Relaxed surfaces of Sc3TeBi2 (Cmcm)

Miller indices refer to the conventional cell with roughly a = 12.5 Å, b = 7.2 Å, c = 6.8 Å. A slab's termination, or an adsorbate's site, needn't be the most stable one. Unless it was free, the lattice is the bulk crystal's, which may come from another functional.

A (312) slab (20 Bi, 30 Sc and 10 Te atoms), relaxed in r2SCAN+rVV10:
60
Lattice="10.06 0 0 -0.0115 12.6795 0 0 0 25.7835" pbc="T T F"
Bi 4.844 2.113 7.338
Bi 4.824 6.375 7.349
Te 4.914 10.554 7.468
Sc 6.855 0.014 7.974
Sc 6.817 4.275 7.952
Bi 9.118 6.328 8.024
Sc 6.88 8.405 7.972
Bi 9.109 10.58 8.026
Te 9.125 2.133 8.131
Sc 2.041 2.158 8.11
Sc 2.012 6.306 8.109
Sc 2.007 10.577 8.104
Bi 2.355 0.015 9.998
Te 2.359 4.229 10.033
Bi 2.35 8.458 9.991
Sc 9.423 4.262 10.288
Sc 9.426 8.448 10.264
Sc 9.415 12.672 10.283
Sc 4.448 2.129 10.38
Sc 4.44 6.348 10.391
Sc 4.425 10.572 10.425
Bi 6.498 0.008 10.827
Bi 6.495 4.241 10.829
Te 6.493 8.463 10.821
Bi 9.739 2.121 12.414
Bi 9.727 6.361 12.435
Te 9.72 10.564 12.437
Sc 1.753 0.011 12.892
Sc 6.786 2.121 12.886
Sc 1.739 4.245 12.907
Sc 6.777 6.35 12.892
Sc 1.756 8.456 12.876
Sc 6.769 10.58 12.898
Te 3.834 2.137 13.346
Bi 3.827 6.34 13.349
Bi 3.816 10.58 13.369
Bi 7.068 0.013 14.957
Te 7.062 4.238 14.962
Bi 7.06 8.46 14.955
Sc 9.13 2.129 15.359
Sc 9.115 6.353 15.392
Sc 9.107 10.572 15.404
Sc 4.14 0.029 15.501
Sc 4.128 4.253 15.519
Sc 4.132 8.439 15.496
Bi 1.151 0.006 15.785
Bi 1.145 4.243 15.793
Te 1.136 8.472 15.751
Sc 1.488 2.124 17.679
Sc 1.483 6.395 17.674
Sc 1.454 10.543 17.673
Te 4.43 10.568 17.652
Sc 6.711 0.008 17.809
Bi 4.446 2.121 17.758
Sc 6.674 4.296 17.812
Bi 4.437 6.373 17.759
Sc 6.738 8.426 17.831
Te 8.641 2.147 18.315
Bi 8.731 6.326 18.434
Bi 8.71 10.588 18.445

A (310) slab (12 Bi, 18 Sc and 6 Te atoms), relaxed in r2SCAN+rVV10:
36
Lattice="6.8946 0 0 0 12.6795 0 0 0 24.6765" pbc="T T F"
Bi 5.171 0.018 7.414
Bi 5.171 4.252 7.399
Te 5.171 8.461 7.487
Sc 3.584 2.129 8.747
Sc 6.758 2.129 8.747
Sc 3.571 6.334 8.77
Sc 6.77 6.334 8.77
Sc 3.565 10.605 8.766
Sc 6.777 10.605 8.766
Bi 1.724 0.036 9.81
Te 1.724 4.229 9.843
Bi 1.724 8.464 9.776
Te 5.171 2.138 11.187
Bi 5.171 6.349 11.204
Bi 5.171 10.59 11.204
Sc 0 0.018 12.338
Sc 3.447 0.018 12.338
Sc 0.005 8.474 12.315
Sc 3.442 8.474 12.315
Sc 3.452 4.242 12.361
Sc 6.89 4.242 12.361
Bi 1.724 2.126 13.473
Bi 1.724 6.367 13.473
Te 1.724 10.578 13.489
Te 5.171 8.487 14.833
Bi 5.171 0.001 14.866
Bi 5.171 4.252 14.901
Sc 0.118 2.111 15.911
Sc 3.329 2.111 15.911
Sc 0.124 6.382 15.907
Sc 3.323 6.382 15.907
Sc 0.136 10.587 15.929
Sc 3.311 10.587 15.929
Te 1.724 4.255 17.189
Bi 1.724 0.019 17.262
Bi 1.724 8.464 17.277

A (011) slab (20 Bi, 30 Sc and 10 Te atoms), relaxed in r2SCAN+rVV10:
60
Lattice="10.0542 0 0 0 12.6932 0 0 0 25.7848" pbc="T T F"
Bi 9.861 4.257 7.347
Bi 9.861 8.437 7.347
Te 9.986 0 7.455
Sc 1.829 2.224 7.974
Bi 4.102 4.242 8.026
Sc 1.834 6.347 7.957
Bi 4.102 8.451 8.026
Sc 1.829 10.469 7.974
Te 4.117 0 8.14
Sc 7.082 0 8.113
Sc 7.051 4.263 8.116
Sc 7.051 8.43 8.116
Bi 7.402 2.114 10
Te 7.405 6.347 10.028
Bi 7.402 10.579 10
Sc 4.412 2.157 10.279
Sc 4.416 6.347 10.276
Sc 4.412 10.537 10.279
Sc 9.487 0 10.413
Sc 9.485 4.24 10.392
Sc 9.485 8.453 10.392
Bi 1.485 2.121 10.83
Te 1.479 6.347 10.829
Bi 1.485 10.572 10.83
Te 4.722 0 12.423
Bi 4.715 4.241 12.435
Bi 4.715 8.453 12.435
Sc 1.766 0 12.892
Sc 6.793 2.133 12.892
Sc 1.766 4.226 12.892
Sc 6.793 6.347 12.892
Sc 1.766 8.467 12.892
Sc 6.793 10.561 12.892
Te 8.863 0 13.362
Bi 8.871 4.241 13.35
Bi 8.871 8.453 13.35
Bi 2.047 2.121 14.955
Te 2.052 6.347 14.956
Bi 2.047 10.572 14.955
Sc 4.099 0 15.372
Sc 4.101 4.24 15.392
Sc 4.101 8.453 15.392
Sc 9.173 2.157 15.506
Sc 9.169 6.347 15.509
Sc 9.173 10.537 15.506
Bi 6.184 2.114 15.785
Te 6.181 6.347 15.757
Bi 6.184 10.579 15.785
Te 9.468 0 17.645
Sc 6.503 0 17.672
Sc 6.535 4.263 17.669
Sc 6.535 8.43 17.669
Sc 1.702 2.224 17.811
Bi 9.483 4.242 17.759
Sc 1.697 6.347 17.827
Bi 9.483 8.451 17.759
Sc 1.702 10.469 17.811
Te 3.6 0 18.33
Bi 3.725 4.257 18.437
Bi 3.725 8.437 18.437

A (311) slab (32 Bi, 48 Sc and 16 Te atoms), relaxed in r2SCAN+rVV10:
96
Lattice="10.06 0 0 4.1273 19.6803 0 0 0 27.8389" pbc="T T F"
Sc 6.552 10.887 7.884
Sc 4.586 0.993 7.958
Sc 9.354 7.517 7.971
Bi 4.542 9.149 8.649
Bi 7.255 5.846 8.65
Bi 9.346 15.816 8.705
Bi 6.619 19.015 8.679
Te 9.952 2.626 8.779
Te 11.985 12.488 8.764
Bi 4.055 3.41 9.224
Sc 9.113 12.962 9.224
Bi 6.077 13.253 9.228
Sc 6.453 16.114 9.249
Bi 10.946 19.607 9.223
Sc 7.095 2.927 9.276
Sc 4.406 6.278 9.277
Te 1.498 6.591 9.344
Sc 11.767 9.609 9.256
Bi 8.834 9.975 9.269
Te 3.557 16.497 9.324
Sc 13.819 19.393 9.278
Sc 11.489 14.829 10.545
Sc 1.991 1.673 10.644
Sc 6.742 8.184 10.642
Sc 4.018 11.512 10.62
Sc 8.817 18.003 10.636
Sc 9.432 4.897 10.652
Bi 7.356 3.269 12.104
Te 4.694 6.548 12.083
Bi 12.083 9.824 12.099
Bi 9.426 13.12 12.081
Te 6.76 16.383 12.085
Bi 14.16 19.678 12.104
Sc 7.06 0.295 12.285
Sc 4.396 3.572 12.291
Sc 1.722 6.863 12.338
Sc 9.115 10.147 12.345
Sc 6.446 13.415 12.297
Sc 3.789 16.705 12.28
Te 4.104 0.609 12.549
Bi 8.83 7.19 12.549
Te 6.158 10.456 12.527
Bi 3.49 13.755 12.519
Bi 1.458 3.905 12.564
Bi 10.899 17.025 12.554
Sc 9.446 2.248 13.911
Sc 6.782 5.522 13.916
Sc 4.117 8.795 13.921
Sc 11.501 12.083 13.918
Sc 8.836 15.356 13.923
Sc 6.172 18.63 13.928
Te 7.387 0.59 15.29
Bi 4.719 3.854 15.285
Bi 2.068 7.124 15.32
Te 9.46 10.423 15.312
Bi 6.788 13.689 15.29
Bi 4.101 16.974 15.275
Sc 9.172 7.464 15.542
Sc 6.503 10.732 15.494
Sc 3.836 14.016 15.501
Sc 11.222 17.307 15.548
Sc 4.431 0.904 15.554
Sc 1.769 4.174 15.559
Bi 1.458 1.201 15.735
Bi 3.535 11.054 15.74
Bi 8.263 17.609 15.735
Te 8.858 4.496 15.754
Bi 6.192 7.758 15.757
Te 10.924 14.33 15.756
Sc 6.801 2.876 17.203
Sc 11.601 9.366 17.219
Sc 8.876 12.694 17.197
Sc 6.186 15.981 17.187
Sc 13.627 19.206 17.195
Sc 4.129 6.05 17.294
Te 2.002 4.381 18.515
Te 4.061 14.288 18.494
Bi 4.672 1.272 18.616
Sc 1.799 1.486 18.56
Sc 9.166 4.765 18.59
Bi 9.542 7.626 18.611
Sc 6.506 7.917 18.615
Bi 6.785 10.903 18.57
Sc 3.851 11.27 18.583
Sc 11.212 14.6 18.562
Bi 11.563 17.469 18.614
Sc 8.524 17.951 18.563
Bi 6.272 5.062 19.134
Te 3.633 8.391 19.075
Te 5.667 18.252 19.06
Bi 8.999 1.863 19.16
Bi 11.076 11.73 19.19
Bi 8.363 15.032 19.189
Sc 6.905 0.205 19.881
Sc 6.265 13.362 19.868
Sc 9.066 9.992 19.955

A (311) slab (16 Bi, 24 Sc and 8 Te atoms), relaxed in r2SCAN+rVV10 with the first 21 atoms held:
48
Lattice="10.0542 0 0 -2.0648 9.8458 0 0 0 27.8293" pbc="T T F"
Te 2.662 3.258 12.029
Bi 5.331 6.542 12.036
Bi -2.06 9.829 12.03
Sc 2.962 0.292 12.312
Sc 5.625 3.582 12.302
Sc 8.289 6.872 12.293
Bi 5.919 0.622 12.568
Te 8.589 3.906 12.576
Bi 1.191 7.181 12.575
Sc 0.598 2.21 13.929
Sc 3.261 5.5 13.919
Sc 5.925 8.79 13.91
Bi 2.668 0.532 15.271
Bi 5.331 3.82 15.264
Te 7.988 7.094 15.263
Sc 5.625 0.863 15.527
Sc 8.289 4.128 15.546
Sc 0.897 7.418 15.537
Bi 8.583 1.171 15.809
Bi 1.191 4.459 15.803
Te 3.861 7.743 15.81
Sc 8.071 4.237 7.866
Sc 0.733 7.67 7.897
Bi 0.12 2.607 8.626
Bi 2.753 5.92 8.621
Te 5.383 9.217 8.747
Sc 2.966 3.044 9.23
Bi 5.85 3.275 9.224
Sc 5.61 6.33 9.203
Sc -1.79 9.579 9.194
Te 3.276 0.139 9.32
Bi 8.551 6.637 9.264
Sc 7.984 1.619 10.619
Sc 0.619 4.936 10.647
Sc 3.282 8.235 10.633
Sc 5.86 6.032 17.224
Sc -1.462 9.392 17.2
Sc 3.288 2.771 17.277
Te 5.368 1.052 18.495
Sc 8.247 1.464 18.623
Bi 7.913 4.327 18.63
Sc 0.892 4.692 18.635
Bi 0.632 7.74 18.614
Sc 3.505 7.98 18.636
Te 1.102 1.794 19.063
Bi 3.78 5.078 19.103
Bi 6.39 8.414 19.159
Sc 8.453 6.732 19.92

A (010) slab (12 Bi, 18 Sc and 6 Te atoms), relaxed in r2SCAN+rVV10:
36
Lattice="6.8946 0 0 0 12.6932 0 0 0 24.6579" pbc="T T F"
Bi 1.724 4.219 7.401
Bi 1.724 8.474 7.401
Te 1.724 0 7.479
Sc 0.129 6.347 8.733
Sc 3.319 6.347 8.733
Sc 0.125 2.151 8.763
Sc 3.322 2.151 8.763
Sc 0.125 10.543 8.763
Sc 3.322 10.543 8.763
Te 5.171 0 9.79
Bi 5.171 4.246 9.803
Bi 5.171 8.447 9.803
Bi 1.724 2.117 11.198
Te 1.724 6.347 11.18
Bi 1.724 10.576 11.198
Sc 0 0 12.329
Sc 3.447 0 12.329
Sc 0 4.236 12.329
Sc 3.447 4.236 12.329
Sc 0 8.457 12.329
Sc 3.447 8.457 12.329
Bi 5.171 2.117 13.46
Te 5.171 6.347 13.477
Bi 5.171 10.576 13.46
Te 1.724 0 14.868
Bi 1.724 4.246 14.855
Bi 1.724 8.447 14.855
Sc 3.572 2.151 15.895
Sc 6.769 2.151 15.895
Sc 3.576 6.347 15.925
Sc 6.766 6.347 15.925
Sc 3.572 10.543 15.895
Sc 6.769 10.543 15.895
Te 5.171 0 17.179
Bi 5.171 4.219 17.257
Bi 5.171 8.474 17.257

A (621) slab (24 Bi, 36 Sc and 12 Te atoms), relaxed in r2SCAN+rVV10 with the first 33 atoms held:
72
Lattice="12.6795 0 0 -6.3352 14.2674 0 0 0 25.5099" pbc="T T F"
Bi -2.122 6.136 10.839
Te 2.11 6.134 10.847
Bi 6.327 6.134 10.846
Sc -4.242 11.444 11.001
Sc -0.009 11.446 10.99
Sc 4.224 11.449 10.98
Bi -0.01 2.491 11.134
Te 4.207 2.491 11.133
Bi 8.439 2.489 11.141
Sc 2.093 0.508 11.886
Sc 6.326 0.511 11.875
Sc 10.559 0.513 11.865
Bi -2.122 12.8 12.609
Te 2.11 12.798 12.617
Bi 6.327 12.798 12.616
Sc 10.559 3.845 12.75
Sc 2.093 3.84 12.771
Sc 6.326 3.842 12.76
Bi -0.01 9.154 12.904
Te 4.207 9.155 12.903
Bi 8.439 9.153 12.911
Sc -2.121 7.177 13.635
Sc 6.326 7.174 13.645
Sc 2.093 7.171 13.656
Bi -0.018 5.194 14.386
Bi 4.213 5.196 14.379
Te 8.445 5.194 14.387
Sc -2.121 10.509 14.52
Sc 2.093 10.503 14.541
Sc 6.326 10.506 14.53
Bi 2.095 1.549 14.681
Bi 6.325 1.55 14.674
Te 10.542 1.551 14.673
Bi 2.111 3.532 7.493
Bi 6.315 3.539 7.503
Te 10.558 3.442 7.599
Sc 2.008 12.357 7.953
Sc 6.443 12.401 7.979
Sc 0.08 1.595 8.402
Sc 4.231 1.642 8.379
Sc 8.341 1.597 8.401
Bi 4.212 13.845 8.935
Te -4.131 13.817 9.05
Bi -0.149 13.774 8.971
Sc -0.003 4.671 9.244
Sc 4.215 4.699 9.246
Sc 8.431 4.682 9.251
Bi 2.096 9.919 9.272
Bi 6.336 9.947 9.257
Te -2.126 10.056 9.364
Sc -0.085 8.169 10.23
Sc 8.502 8.165 10.236
Sc 4.227 8.131 10.255
Sc -2.12 13.747 15.315
Sc 2.007 13.758 15.295
Sc 6.409 13.779 15.293
Te -4.238 11.89 16.139
Bi -0.025 11.869 16.174
Bi 4.223 12.031 16.211
Sc -0.025 3.009 16.258
Sc 4.226 3.016 16.27
Sc 8.42 3.022 16.273
Te -2.142 8.152 16.425
Bi 6.438 8.202 16.548
Bi 1.978 8.198 16.566
Sc -0.122 6.191 17.079
Sc 4.22 6.164 17.08
Sc 8.507 6.172 17.094
Sc 4.211 9.575 17.524
Te 2.073 4.264 17.895
Bi 6.342 4.263 17.948
Bi 10.553 4.188 17.986

A (210) slab (20 Bi, 30 Sc and 10 Te atoms), relaxed in r2SCAN+rVV10:
60
Lattice="6.8946 0 0 0 19.3732 0 0 0 27.6972" pbc="T T F"
Te 5.171 15.712 7.551
Bi 5.171 11.546 8.19
Bi 1.724 0.751 8.735
Sc 0.008 17.772 8.668
Sc 3.439 17.772 8.668
Bi 5.171 7.489 8.947
Sc 3.588 13.767 9.273
Sc 6.754 13.767 9.273
Te 5.171 3.388 9.655
Sc 3.584 9.757 9.97
Sc 6.758 9.757 9.97
Bi 1.724 15.932 10.037
Sc 3.568 5.667 10.636
Sc 6.774 5.667 10.636
Te 1.724 11.975 10.727
Bi 5.171 18.471 10.843
Sc 0.012 1.522 11.128
Sc 3.436 1.522 11.128
Bi 1.724 7.893 11.366
Bi 5.171 14.306 11.665
Bi 1.724 3.768 12.037
Te 5.171 10.215 12.37
Sc 0.008 16.59 12.44
Sc 3.439 16.59 12.44
Te 1.724 18.972 12.921
Bi 5.171 6.061 13.045
Sc 0.013 12.493 13.211
Sc 3.434 12.493 13.211
Bi 5.171 1.861 13.621
Sc 0 8.316 13.849
Sc 3.447 8.316 13.849
Bi 1.724 14.772 14.077
Sc 3.46 4.14 14.486
Sc 6.882 4.14 14.486
Bi 1.724 10.572 14.652
Te 5.171 17.034 14.777
Sc 3.456 0.043 15.257
Sc 6.886 0.043 15.257
Te 1.724 6.418 15.327
Bi 5.171 12.865 15.66
Bi 1.724 2.327 16.032
Bi 5.171 8.74 16.332
Sc 3.459 15.111 16.569
Sc 6.883 15.111 16.569
Bi 1.724 17.536 16.854
Te 5.171 4.658 16.97
Sc 0.12 10.966 17.061
Sc 3.327 10.966 17.061
Bi 5.171 0.701 17.661
Sc 0.137 6.876 17.727
Sc 3.311 6.876 17.727
Te 1.724 13.245 18.042
Sc 0.141 2.866 18.424
Sc 3.307 2.866 18.424
Bi 1.724 9.144 18.75
Bi 5.171 15.882 18.962
Sc 3.455 18.234 19.029
Sc 6.886 18.234 19.029
Bi 1.724 5.087 19.507
Te 1.724 0.921 20.146

A (130) slab (20 Bi, 30 Sc and 10 Te atoms), relaxed in r2SCAN+rVV10:
60
Lattice="6.8946 0 0 0 19.3882 0 0 0 27.675" pbc="T T F"
Bi 1.724 3.69 7.431
Bi 1.724 7.88 8.193
Sc 0.014 1.653 8.635
Sc 3.434 1.653 8.635
Te 5.171 18.724 8.775
Te 1.724 11.927 9.026
Sc 0.15 5.605 9.194
Sc 3.297 5.605 9.194
Bi 1.724 16.049 9.618
Bi 5.171 3.462 10.019
Sc 0.125 9.623 9.968
Sc 3.322 9.623 9.968
Bi 5.171 7.398 10.66
Sc 0.125 13.799 10.663
Sc 3.322 13.799 10.663
Bi 1.724 0.939 10.825
Sc 0.002 17.911 11.153
Sc 3.445 17.911 11.153
Te 5.171 11.533 11.343
Te 1.724 5.083 11.616
Bi 5.171 15.663 12.066
Sc 3.462 2.794 12.416
Sc 6.88 2.794 12.416
Bi 1.724 9.191 12.365
Bi 5.171 0.394 12.895
Sc 3.455 6.906 13.15
Sc 6.887 6.906 13.15
Bi 1.724 13.357 13.058
Te 1.724 17.523 13.667
Sc 0 11.084 13.837
Sc 3.447 11.084 13.837
Te 5.171 4.645 14.008
Sc 0.008 15.262 14.525
Sc 3.439 15.262 14.525
Bi 5.171 8.812 14.617
Bi 1.724 2.386 14.78
Bi 5.171 12.977 15.31
Sc 0.015 19.374 15.259
Sc 3.432 19.374 15.259
Bi 1.724 6.505 15.609
Te 5.171 17.085 16.059
Te 1.724 10.636 16.332
Sc 3.45 4.258 16.522
Sc 6.892 4.258 16.522
Bi 5.171 1.841 16.85
Sc 3.573 8.369 17.012
Sc 6.769 8.369 17.012
Bi 1.724 14.77 17.015
Sc 3.572 12.545 17.707
Sc 6.77 12.545 17.707
Bi 1.724 18.706 17.656
Bi 5.171 6.119 18.057
Sc 3.597 16.563 18.481
Sc 6.745 16.563 18.481
Te 5.171 10.241 18.649
Te 1.724 3.444 18.9
Sc 3.461 1.127 19.04
Sc 6.881 1.127 19.04
Bi 5.171 14.289 19.482
Bi 5.171 18.479 20.244

A (111) slab (24 Bi, 36 Sc and 12 Te atoms), relaxed in r2SCAN+rVV10:
72
Lattice="10.0542 0 0 -4.7279 13.6492 0 0 0 28.9002" pbc="T T F"
Te 1.893 5.89 7.821
Te 4.41 12.578 7.829
Sc -2.902 12.551 7.855
Bi 5.244 3.14 8.436
Sc 0.076 7.942 8.45
Bi -2.14 9.892 8.38
Sc 7.398 1.246 8.519
Sc 2.374 3.389 9.079
Sc 4.947 9.918 9.184
Bi -0.547 2.963 9.295
Bi 2.039 9.809 9.319
Sc 7.2 4.85 9.895
Sc -0.176 11.677 9.94
Bi 5.323 7.103 9.998
Bi 2.648 0.393 10.082
Sc 2.385 7.019 10.513
Sc 9.712 0.168 10.569
Bi -0.668 6.727 10.933
Bi 1.982 13.537 10.953
Sc 4.752 2.131 11.282
Sc -2.696 8.891 11.302
Te 2.679 4.282 11.763
Te 5.31 11.07 11.773
Sc -0.302 4.02 12.114
Sc 2.326 10.83 12.15
Te 6.784 3.887 12.568
Te -0.649 10.694 12.57
Sc 4.772 6.109 12.833
Sc -2.66 12.897 12.888
Bi -0.008 1.317 13.294
Bi 2.639 8.119 13.311
Sc 7.095 1.103 13.649
Sc -0.309 7.918 13.646
Bi 4.148 1.047 14.025
Bi 6.808 7.879 14.064
Sc 2.082 3.142 14.442
Sc 4.711 9.952 14.458
Bi -0.016 5.214 14.837
Bi 2.645 12.047 14.875
Sc 7.102 5.176 15.254
Sc -0.303 11.991 15.251
Bi 4.154 4.975 15.589
Bi -3.254 11.777 15.606
Sc 9.453 0.197 16.013
Sc 2.021 6.985 16.067
Te 7.442 2.4 16.33
Te 0.009 9.207 16.332
Sc 4.466 2.264 16.75
Sc -2.96 9.074 16.786
Te 1.483 2.024 17.127
Te 4.114 8.812 17.137
Sc -0.565 4.203 17.598
Sc 2.041 10.963 17.618
Bi 0.083 13.206 17.947
Bi 7.461 6.366 17.967
Sc -2.919 12.925 18.331
Sc 4.407 6.075 18.387
Bi 4.144 12.701 18.818
Bi 1.47 5.991 18.903
Sc 6.969 1.417 18.96
Sc -0.408 8.244 19.005
Bi 4.754 3.285 19.582
Bi -2.714 10.131 19.605
Sc 1.845 3.176 19.716
Sc 4.419 9.705 19.821
Sc -0.606 11.848 20.381
Bi 8.933 3.202 20.52
Sc 6.717 5.151 20.45
Bi 1.549 9.954 20.464
Sc 9.694 0.543 21.045
Te 2.383 0.516 21.072
Te 4.9 7.204 21.079

A (021) slab (32 Bi, 48 Sc and 16 Te atoms), relaxed in r2SCAN+rVV10:
96
Lattice="10.06 0 0 -4.1042 19.6969 0 0 0 27.828" pbc="T T F"
Sc 7.896 1.783 8.026
Sc 3.11 8.381 8.028
Sc -1.598 14.965 8.024
Bi 2.43 3.494 8.673
Bi 5.199 6.671 8.667
Bi 0.467 13.238 8.665
Bi 3.032 16.63 8.679
Te 9.928 0.099 8.816
Te 7.821 10.009 8.764
Sc 2.745 0.672 9.241
Bi 5.618 0.741 9.216
Bi 8.362 4.247 9.203
Bi 3.649 10.835 9.198
Sc 3.322 13.774 9.219
Bi 6.214 13.852 9.211
Sc 5.324 3.75 9.258
Sc 8.044 7.17 9.257
Te 0.878 7.367 9.32
Sc 0.621 10.329 9.275
Sc 5.901 16.843 9.276
Te -1.163 17.382 9.307
Sc 0.392 2.533 10.644
Sc 2.999 5.696 10.629
Sc 5.667 9.033 10.627
Sc -1.695 12.279 10.64
Sc 0.958 15.635 10.615
Sc 3.588 18.776 10.661
Bi 2.384 0.787 12.086
Te 5.062 4.065 12.087
Bi 7.717 7.356 12.086
Bi 0.342 10.642 12.104
Te 3.003 13.921 12.068
Bi 5.67 17.19 12.11
Sc 5.355 1.099 12.279
Sc 8.023 4.382 12.276
Sc 0.64 7.68 12.319
Sc 3.308 10.937 12.269
Sc 5.99 14.23 12.277
Sc -1.436 17.509 12.326
Te 8.316 1.422 12.511
Bi 3.592 7.981 12.542
Te 6.253 11.276 12.522
Bi -1.121 14.561 12.543
Bi 0.908 4.731 12.571
Bi 1.504 17.841 12.575
Sc 2.963 3.048 13.906
Sc 5.643 6.315 13.922
Sc -1.755 9.612 13.911
Sc 0.927 12.887 13.916
Sc 3.575 16.172 13.912
Sc -3.804 19.447 13.917
Bi 5.014 1.381 15.286
Bi 7.698 4.632 15.257
Te 0.29 7.941 15.317
Bi 2.998 11.218 15.253
Bi 5.623 14.498 15.285
Te -1.752 17.783 15.306
Sc 7.966 1.682 15.509
Sc 3.25 8.263 15.549
Sc 5.938 11.55 15.502
Sc 0.583 4.981 15.552
Sc -1.489 14.829 15.551
Sc 1.194 18.122 15.559
Bi 0.889 2.007 15.742
Te 3.544 5.297 15.741
Bi 6.222 8.575 15.742
Bi -1.168 11.869 15.718
Bi 4.159 18.418 15.724
Te 1.498 15.138 15.76
Sc 2.939 0.33 17.201
Sc 5.607 3.666 17.199
Sc 8.213 6.829 17.184
Sc 0.914 10.283 17.167
Sc 3.544 13.424 17.213
Sc 6.196 16.78 17.188
Te 7.728 1.995 18.508
Te 5.665 11.677 18.521
Sc 0.562 2.192 18.571
Bi 0.244 5.115 18.625
Sc 3.282 5.612 18.57
Bi 2.988 8.622 18.612
Sc 5.861 8.69 18.587
Sc -1.399 12.216 18.552
Bi -1.713 15.207 18.617
Sc 1.179 15.285 18.609
Bi 0.853 18.224 18.63
Sc 3.881 18.73 18.553
Te -1.322 9.263 19.012
Bi 1.47 12.429 19.149
Te -3.32 19.05 19.064
Bi 3.407 2.692 19.161
Bi 6.176 5.868 19.155
Bi 4.035 15.821 19.163
Sc 5.496 0.981 19.8
Sc 0.71 7.579 19.802
Sc 6.1 14.094 19.804

A (510) slab (20 Bi, 30 Sc and 10 Te atoms), relaxed in r2SCAN+rVV10 with the first 20 atoms held:
60
Lattice="6.8946 0 0 0 19.3643 0 0 0 27.6983" pbc="T T F"
Te 5.171 0.936 12.247
Bi 1.724 7.382 12.246
Sc 0 13.833 12.238
Sc 3.447 13.833 12.238
Bi 5.171 5.076 13.045
Sc 0 17.988 13.049
Sc 3.447 17.988 13.049
Bi 1.724 11.534 13.053
Sc 0 2.778 13.861
Sc 3.447 2.778 13.861
Bi 5.171 9.229 13.853
Te 1.724 15.675 13.852
Bi 1.724 0.468 14.644
Sc 0 6.92 14.636
Sc 3.447 6.92 14.636
Te 5.171 13.387 14.645
Sc 0 11.074 15.448
Sc 3.447 11.074 15.448
Bi 5.171 17.527 15.444
Bi 1.724 4.621 15.451
Te 5.171 14.676 7.439
Bi 5.171 18.978 8.118
Sc 0.005 12.64 8.596
Sc 3.442 12.64 8.596
Te 1.724 10.336 8.88
Bi 5.171 3.739 8.951
Sc 3.588 16.715 9.123
Sc 6.754 16.715 9.123
Te 5.171 7.796 9.796
Sc 3.578 1.413 9.876
Sc 6.764 1.413 9.876
Bi 1.724 14.534 9.881
Bi 1.724 18.53 10.575
Sc 3.553 5.514 10.697
Sc 6.789 5.514 10.697
Bi 5.171 11.945 10.764
Te 1.724 3.246 11.385
Sc 0.012 9.621 11.355
Sc 3.436 9.621 11.355
Bi 5.171 16.148 11.515
Te 1.724 8.743 16.191
Bi 5.171 2.298 16.358
Sc 3.46 15.313 16.451
Sc 6.882 15.313 16.451
Bi 1.724 12.959 16.944
Sc 0.102 0.011 16.995
Sc 3.345 0.011 16.995
Te 5.171 6.423 17.123
Sc 0.116 4.163 17.812
Sc 3.331 4.163 17.812
Bi 5.171 10.384 17.81
Bi 1.724 17.132 17.995
Sc 0.154 8.233 18.601
Sc 3.293 8.233 18.601
Te 1.724 1.855 18.669
Bi 5.171 14.601 18.847
Sc 0 12.257 19.138
Sc 3.448 12.257 19.138
Bi 1.724 5.935 19.578
Bi 1.724 10.173 20.302
